Relaxed structures from a DFT study of interstitial F in amorphous Ga-Zn oxide (Ga:Zn = 5:1)

They can include metastable forms and reference structures, such as a clean host or a free molecule. Learned potentials proposed many of the starting structures, and made any amorphous part.

A periodic cell (FGa60O102Zn12, charge -1), relaxed in r2SCAN:
175
Lattice="12.7802 0 0 0 12.7802 0 0 0 12.7802" pbc="T T T"
O 9.987 12.523 0.104
O 0.729 2.726 0.214
Ga 9.237 10.765 0.253
Ga 5.072 8.519 0.427
O 0.295 9.918 0.412
Ga 0.529 8.074 0.484
O 5.805 12.717 0.536
O 3.01 1.432 0.623
O 10.939 4.513 0.599
Zn 8.291 7.331 0.621
Ga 1.236 11.412 0.698
O 6.872 4.132 0.846
Ga 4.01 12.718 0.848
Ga 11.804 2.86 0.855
O 2.62 4.848 0.905
O 9.47 9.08 0.955
O 8.466 1.591 1.151
O 4.56 6.988 1.238
Ga 5.745 5.529 1.345
Zn 2.278 3.06 1.536
O 2.015 7.761 1.474
O 12.009 7.31 1.58
O 8.243 11.661 1.784
Ga 9.668 0.285 1.997
O 11.233 1.473 1.986
Ga 7.614 2.978 2.022
O 5.286 9.479 2.036
Ga 6.725 0.062 2.12
Ga 3.131 6.168 2.09
Ga 11.391 5.544 2.241
O 7.104 6.584 2.2
Ga 10.466 8.214 2.186
O 1.153 12.381 2.245
O 9.69 6.503 2.277
O 12.383 3.909 2.484
O 10.91 11.667 2.541
O 3.935 12.218 2.615
O 6.314 1.829 2.717
O 4.584 5.053 2.785
Ga 12.296 0.082 2.871
O 8.767 3.982 3.048
Zn 6.203 8.077 3.223
Ga 1.737 8.321 3.209
Ga 4.244 10.485 3.159
O 2.153 2.435 3.427
Ga 8.319 5.795 3.453
Zn 7.904 10.682 3.546
Zn 2.5 0.388 3.588
O 2.569 9.889 3.593
O 9.122 0.992 3.693
O 2.277 6.592 3.705
Zn 9.974 2.692 3.834
O 6.559 12.056 3.793
Ga 0.247 2.963 3.927
O 10.519 8.94 3.891
O 7.786 8.879 3.99
O 11.622 6.036 4.119
O 0.341 8.831 4.223
Ga 10.803 10.788 4.193
O 12.582 1.224 4.278
Ga 5.685 1.902 4.455
Ga 5.094 5.293 4.577
O 5.042 7.238 4.575
O 4.695 3.386 4.75
O 6.936 5.16 4.786
O 12.363 11.508 4.751
O 4.917 10.197 4.894
O 4.518 0.583 5.037
Ga 2.853 3.341 5.022
Ga 11.929 7.689 4.954
O 9.243 11.252 5
O 11.2 3.419 5.077
O 1.081 4.17 5.08
O 8.976 6.635 5.092
Zn 1.27 10.462 5.084
Ga 8.575 0.336 5.35
Ga 9.004 8.505 5.361
O 1.879 12.475 5.402
O 7.199 1.916 5.519
Ga 2.104 6.317 5.521
Ga 5.595 11.857 5.504
Ga 12.205 5.008 5.637
Ga 4.486 8.537 5.751
Ga 0.04 0.212 5.901
O 3.462 5.115 5.973
O 0.369 6.593 6.09
O 2.688 8.007 6.133
Ga 7.939 5.693 6.285
O 10.797 8.297 6.312
O 7.237 12.189 6.391
Ga 3.216 0.396 6.547
O 9.886 1.046 6.487
O 2.739 2.215 6.452
O 12.696 1.869 6.846
Ga 10.977 2.688 6.83
O 8.122 9.193 6.902
Ga 7.155 2.987 6.982
O 8.623 4.178 7.091
O 1.021 10.085 7.081
O 4.521 11.976 7.148
O 5.829 4.263 7.342
O 11.648 4.472 7.368
O 5.037 8.669 7.409
O 11.869 12.201 7.386
Ga 7.977 10.938 7.481
O 7.276 6.715 7.691
Ga 1.77 8.518 7.659
Ga 3.924 4.315 7.779
Ga 1.394 2.253 7.869
O 2.032 0.452 8.094
Ga 11.25 8.074 8.082
Ga 6.686 8.527 8.11
Ga 10.393 0.286 8.226
O 2.128 3.991 8.267
Ga 12.543 10.771 8.256
O 0.258 7.756 8.519
O 7.618 2.217 8.572
O 10.394 2.239 8.593
F 4.312 2.603 8.631
Ga 6.255 5.554 8.716
O 6.621 10.472 8.706
O 9.221 11.638 8.657
Ga 5.114 11.535 8.834
O 10.406 6.689 8.928
O 11.127 9.709 8.914
Ga 11.572 5.275 9.02
O 4.46 5.74 8.961
Zn 8.875 3.677 9.127
O 2.623 8.143 9.244
Ga 2.074 12.227 9.614
O 0.435 2.567 9.685
O 3.493 11.013 9.668
O 8.433 8.746 9.808
O 5.477 0.213 9.91
O 5.924 7.911 9.851
O 0.671 11.05 9.855
O 11.262 0.367 9.991
Ga 6.768 1.502 9.963
Ga 1.524 4.051 10.024
O 7.471 5.059 9.995
O 0.347 5.457 10.012
Ga 9.568 10.294 10.01
Zn 8.785 6.836 10.078
Ga 1.23 7.132 10.127
Ga 4.121 7.373 10.065
Ga 11.446 2.286 10.154
O 10.602 4.211 10.222
Zn 4.059 1.997 10.538
O 2.56 0.768 10.781
O 8.011 0.679 11.049
O 5.817 2.683 11.009
O 2.764 6.301 10.966
Ga 6.928 9.19 10.973
Zn 12.584 9.81 11.144
O 2.842 3.504 11.15
Ga 3.832 10.374 11.36
O 5.647 10.535 11.385
O 10.839 10.622 11.405
O 0.28 7.963 11.454
O 8.224 10.645 11.487
O 8.539 3.398 11.683
Ga 6.732 4.138 11.661
Zn 6.728 12.103 11.655
Ga 11.391 12.443 11.665
O 3.866 8.604 11.77
Ga 9.855 4.713 11.929
O 9.111 6.36 11.921
O 10.924 2.059 11.979
Ga 3.469 4.997 12.041
O 5.283 5.288 12.147
Ga 1.562 1.341 12.185
Ga 9.065 1.631 12.177
O 0.344 12.645 12.341
O 6.787 8.259 12.579
O 3.005 11.337 12.77

A periodic cell (FGa60O102Zn12, charge -1), relaxed in HSE06:
175
Lattice="12.7802 0 0 0 12.7802 0 0 0 12.7802" pbc="T T T"
O 9.996 12.511 0.111
O 0.729 2.713 0.208
Ga 9.229 10.772 0.269
Ga 5.069 8.513 0.431
O 0.311 9.907 0.397
Ga 0.515 8.064 0.48
O 3.007 1.417 0.624
O 10.947 4.519 0.592
Zn 8.291 7.35 0.608
O 5.801 12.706 0.555
Ga 1.24 11.4 0.688
Ga 11.807 2.866 0.849
O 6.846 4.121 0.851
O 2.631 4.844 0.9
Ga 4.008 12.71 0.862
O 9.472 9.09 0.971
O 8.496 1.612 1.153
O 4.547 6.979 1.219
Ga 5.738 5.53 1.344
Zn 2.278 3.056 1.524
O 1.99 7.743 1.479
O 11.994 7.309 1.578
O 8.25 11.679 1.793
O 11.262 1.448 1.941
Ga 9.678 0.302 2
Ga 7.602 2.973 2.012
O 5.265 9.465 2.044
Ga 6.719 0.045 2.136
Ga 3.125 6.166 2.084
Ga 11.387 5.543 2.241
O 7.099 6.588 2.189
Ga 10.459 8.209 2.196
O 1.146 12.356 2.237
O 9.688 6.5 2.288
O 12.366 3.901 2.485
O 10.912 11.679 2.56
O 3.918 12.202 2.62
O 6.333 1.81 2.732
Ga 12.297 0.095 2.836
O 4.582 5.069 2.782
O 8.726 3.991 3.055
Zn 6.203 8.079 3.232
Ga 1.734 8.309 3.21
Ga 4.238 10.477 3.172
O 2.142 2.428 3.418
Ga 8.302 5.806 3.45
Zn 2.478 0.379 3.583
O 2.57 9.866 3.604
Zn 7.92 10.686 3.558
O 9.128 1.001 3.704
O 2.284 6.588 3.704
O 6.537 12.021 3.786
Zn 9.882 2.733 3.922
Ga 0.232 2.946 3.918
O 10.518 8.943 3.894
O 7.789 8.881 3.996
O 11.615 6.024 4.125
O 0.336 8.806 4.221
Ga 10.817 10.787 4.196
O 12.584 1.205 4.264
Ga 5.689 1.909 4.464
Ga 5.08 5.296 4.572
O 5.033 7.242 4.579
O 4.682 3.386 4.722
O 6.917 5.179 4.788
O 12.366 11.482 4.785
O 4.903 10.197 4.906
O 4.535 0.584 5.043
Ga 2.843 3.329 5.011
Ga 11.93 7.671 4.957
O 9.258 11.258 4.995
O 11.197 3.404 5.09
O 1.071 4.147 5.067
O 8.956 6.634 5.091
Zn 1.266 10.443 5.089
Ga 8.597 0.325 5.359
Ga 9.004 8.499 5.363
O 1.885 12.471 5.403
O 7.197 1.925 5.532
Ga 2.11 6.319 5.518
Ga 5.598 11.855 5.507
Ga 12.213 4.993 5.635
Ga 4.478 8.536 5.752
Ga 0.046 0.199 5.892
O 3.456 5.106 5.966
O 0.376 6.574 6.08
O 2.688 7.997 6.145
Ga 7.917 5.702 6.283
O 10.797 8.274 6.31
O 2.747 2.208 6.442
O 7.251 12.178 6.376
Ga 3.223 0.393 6.54
O 9.893 1.042 6.498
O 12.715 1.859 6.832
Ga 11.009 2.674 6.843
O 8.125 9.193 6.901
Ga 7.151 2.994 6.992
O 8.602 4.195 7.09
O 1.022 10.075 7.09
O 4.532 11.986 7.15
O 5.825 4.269 7.345
O 11.655 4.467 7.368
O 5.035 8.662 7.403
O 11.884 12.212 7.401
Ga 7.981 10.935 7.481
O 7.265 6.722 7.69
Ga 1.771 8.514 7.665
Ga 3.924 4.327 7.778
Ga 1.408 2.245 7.857
O 2.049 0.457 8.093
Ga 11.261 8.072 8.078
Ga 6.677 8.533 8.105
Ga 10.402 0.28 8.232
O 2.135 3.977 8.263
Ga 12.549 10.772 8.256
O 0.265 7.741 8.513
O 7.616 2.236 8.583
O 10.404 2.234 8.59
F 4.317 2.614 8.629
Ga 6.254 5.558 8.716
O 6.618 10.475 8.686
O 9.229 11.63 8.655
Ga 5.12 11.547 8.836
O 10.422 6.69 8.928
O 11.136 9.706 8.901
Ga 11.581 5.273 9.018
O 4.462 5.751 8.954
Zn 8.876 3.696 9.116
O 2.62 8.147 9.248
Ga 2.078 12.236 9.612
O 0.426 2.57 9.667
O 3.5 11.033 9.674
O 5.923 7.928 9.848
O 8.437 8.759 9.821
O 0.68 11.055 9.848
O 5.493 0.222 9.902
O 11.252 0.37 10.002
Ga 6.772 1.513 9.969
Ga 1.519 4.036 10.012
O 7.464 5.064 9.995
O 0.36 5.451 10.002
Ga 9.574 10.295 10.014
Zn 8.805 6.852 10.081
Ga 1.236 7.127 10.13
Ga 4.123 7.387 10.056
Ga 11.445 2.283 10.152
O 10.599 4.217 10.215
Zn 4.054 2.017 10.538
O 2.546 0.785 10.776
O 5.819 2.686 11.014
O 2.779 6.325 10.97
Ga 6.927 9.203 10.972
O 8.011 0.701 11.063
O 2.843 3.528 11.139
Zn 12.593 9.804 11.136
Ga 3.847 10.39 11.358
O 5.657 10.555 11.354
O 10.849 10.619 11.39
O 0.28 7.951 11.452
O 8.232 10.652 11.499
O 8.535 3.421 11.699
Ga 6.728 4.141 11.661
Zn 6.735 12.115 11.663
Ga 11.387 12.431 11.666
O 3.883 8.627 11.771
Ga 9.862 4.72 11.926
O 9.121 6.366 11.921
O 10.916 2.077 11.971
Ga 3.47 5.012 12.035
O 5.284 5.285 12.149
Ga 1.559 1.32 12.197
Ga 9.068 1.656 12.178
O 0.342 12.632 12.338
O 6.781 8.28 12.578
O 3.008 11.345 12.763
